Relaxed surfaces of RhRu3 (R-3m)

Miller indices refer to the conventional cell with roughly a = 2.7 Å, c = 51.5 Å. A slab's termination, or an adsorbate's site, needn't be the most stable one. Unless it was free, the lattice is the bulk crystal's, which may come from another functional.

A (0001) slab (2 Rh and 6 Ru atoms), relaxed in r2SCAN:
8
Lattice="2.7012 0 0 -1.3506 2.3393 0 0 0 29.3258" pbc="T T F"
Rh 0 0 7.229
Ru 1.351 0.78 9.364
Ru 0 0 11.457
Ru 1.351 0.78 13.582
Ru 0 0 15.743
Ru 1.351 0.78 17.869
Ru 0 0 19.962
Rh 1.351 0.78 22.097

A (0001) slab with F added as an adsorbate (1 F, 14 Rh and 42 Ru atoms), relaxed in r2SCAN with the first 28 atoms held:
57
Lattice="-1.3506 7.018 0 -6.7531 2.3393 0 0 0 29.3258" pbc="T T F"
Rh 0 0 5.979
Rh -4.052 2.339 5.979
Rh -1.351 2.339 5.979
Rh -5.402 4.679 5.979
Rh -2.701 4.679 5.979
Rh -6.753 7.018 5.979
Rh -4.052 7.018 5.979
Ru -1.351 0.78 8.114
Ru -5.402 3.119 8.114
Ru -2.701 3.119 8.114
Ru -6.753 5.458 8.114
Ru -4.052 5.458 8.114
Ru -1.351 5.458 8.114
Ru -5.402 7.798 8.114
Ru 0 0 10.207
Ru -4.052 2.339 10.207
Ru -1.351 2.339 10.207
Ru -5.402 4.679 10.207
Ru -2.701 4.679 10.207
Ru -6.753 7.018 10.207
Ru -4.052 7.018 10.207
Ru -1.351 0.78 12.332
Ru -5.402 3.119 12.332
Ru -2.701 3.119 12.332
Ru -6.753 5.458 12.332
Ru -4.052 5.458 12.332
Ru -1.351 5.458 12.332
Ru -5.402 7.798 12.332
Ru -6.752 2.338 14.498
Ru -4.051 2.339 14.494
Ru -1.351 2.338 14.494
Ru -5.402 4.679 14.495
Ru -2.701 4.68 14.498
Ru -6.754 7.018 14.498
Ru -4.052 7.019 14.494
Ru -1.35 0.775 16.617
Ru -5.406 3.118 16.618
Ru -2.698 3.122 16.617
Ru -6.752 5.462 16.618
Ru -4.049 5.456 16.618
Ru -1.351 5.458 16.615
Ru -5.406 7.799 16.617
Ru -4.064 2.349 18.699
Ru -1.336 2.345 18.699
Ru -5.402 4.679 18.718
Ru -4.054 7.002 18.699
Ru -6.75 2.341 18.755
Ru -2.704 4.68 18.755
Ru -6.753 7.015 18.755
Rh -1.342 0.775 20.831
Rh -5.417 3.129 20.84
Rh -2.701 3.129 20.831
Rh -4.054 5.441 20.84
Rh -6.737 5.466 20.84
Rh -1.351 5.458 20.843
Rh -5.411 7.793 20.831
F -2.701 1.56 22.449

A (0001) slab with F added as an adsorbate (1 F, 14 Rh and 42 Ru atoms), relaxed in r2SCAN with the first 28 atoms held:
57
Lattice="-1.3506 7.018 0 -6.7531 2.3393 0 0 0 29.3258" pbc="T T F"
Rh 0 0 5.979
Rh -4.052 2.339 5.979
Rh -1.351 2.339 5.979
Rh -5.402 4.679 5.979
Rh -2.701 4.679 5.979
Rh -6.753 7.018 5.979
Rh -4.052 7.018 5.979
Ru -1.351 0.78 8.114
Ru -5.402 3.119 8.114
Ru -2.701 3.119 8.114
Ru -6.753 5.458 8.114
Ru -4.052 5.458 8.114
Ru -1.351 5.458 8.114
Ru -5.402 7.798 8.114
Ru 0 0 10.207
Ru -4.052 2.339 10.207
Ru -1.351 2.339 10.207
Ru -5.402 4.679 10.207
Ru -2.701 4.679 10.207
Ru -6.753 7.018 10.207
Ru -4.052 7.018 10.207
Ru -1.351 0.78 12.332
Ru -5.402 3.119 12.332
Ru -2.701 3.119 12.332
Ru -6.753 5.458 12.332
Ru -4.052 5.458 12.332
Ru -1.351 5.458 12.332
Ru -5.402 7.798 12.332
Ru 0 0 14.493
Ru -4.051 2.34 14.498
Ru -1.352 2.339 14.498
Ru -5.402 4.679 14.496
Ru -2.701 4.678 14.498
Ru -6.753 7.018 14.496
Ru -4.052 7.019 14.496
Ru -1.354 0.782 16.618
Ru -5.398 3.121 16.618
Ru -2.701 3.119 16.624
Ru -6.751 5.459 16.616
Ru -4.053 5.46 16.616
Ru -1.351 5.454 16.618
Ru -5.403 7.796 16.616
Ru 0 0 18.673
Ru -4.049 2.343 18.731
Ru -1.356 2.34 18.731
Ru -5.394 4.683 18.733
Ru -2.699 4.674 18.731
Ru -6.753 7.009 18.733
Ru -4.06 7.023 18.733
Rh -1.344 0.768 20.841
Rh -5.416 3.119 20.841
Rh -2.701 3.119 20.837
Rh -4.073 5.445 20.831
Rh -6.754 5.483 20.831
Rh -1.344 5.47 20.841
Rh -5.38 7.787 20.831
F 0 0 22.489

A (0001) slab with F added as an adsorbate (1 F, 14 Rh and 42 Ru atoms), relaxed in r2SCAN with the first 28 atoms held:
57
Lattice="-1.3506 7.018 0 -6.7531 2.3393 0 0 0 29.3258" pbc="T T F"
Rh 0 0 5.979
Rh -4.052 2.339 5.979
Rh -1.351 2.339 5.979
Rh -5.402 4.679 5.979
Rh -2.701 4.679 5.979
Rh -6.753 7.018 5.979
Rh -4.052 7.018 5.979
Ru -1.351 0.78 8.114
Ru -5.402 3.119 8.114
Ru -2.701 3.119 8.114
Ru -6.753 5.458 8.114
Ru -4.052 5.458 8.114
Ru -1.351 5.458 8.114
Ru -5.402 7.798 8.114
Ru 0 0 10.207
Ru -4.052 2.339 10.207
Ru -1.351 2.339 10.207
Ru -5.402 4.679 10.207
Ru -2.701 4.679 10.207
Ru -6.753 7.018 10.207
Ru -4.052 7.018 10.207
Ru -1.351 0.78 12.332
Ru -5.402 3.119 12.332
Ru -2.701 3.119 12.332
Ru -6.753 5.458 12.332
Ru -4.052 5.458 12.332
Ru -1.351 5.458 12.332
Ru -5.402 7.798 12.332
Ru 0 0.001 14.502
Ru -4.052 2.339 14.502
Ru -1.351 2.339 14.5
Ru -5.402 4.678 14.502
Ru -2.701 4.679 14.5
Ru -6.753 7.018 14.5
Ru -4.052 7.018 14.502
Ru -1.35 0.781 16.627
Ru -5.402 3.119 16.629
Ru -2.705 3.118 16.623
Ru -6.75 5.456 16.623
Ru -4.051 5.458 16.627
Ru -1.35 5.462 16.623
Ru -5.403 7.797 16.627
Ru -4.039 2.331 18.729
Ru -1.352 2.349 18.731
Ru -5.402 4.694 18.729
Ru -2.693 4.675 18.731
Ru -6.761 7.012 18.731
Ru -4.052 7.018 18.746
Ru -1.365 7.011 18.729
Rh -1.367 0.772 20.848
Rh -5.402 3.119 20.836
Rh -4.05 5.476 20.848
Rh -5.388 7.788 20.848
Rh -2.682 3.115 20.852
Rh -1.364 5.444 20.852
Rh -6.759 5.477 20.852
F -5.402 3.119 22.775
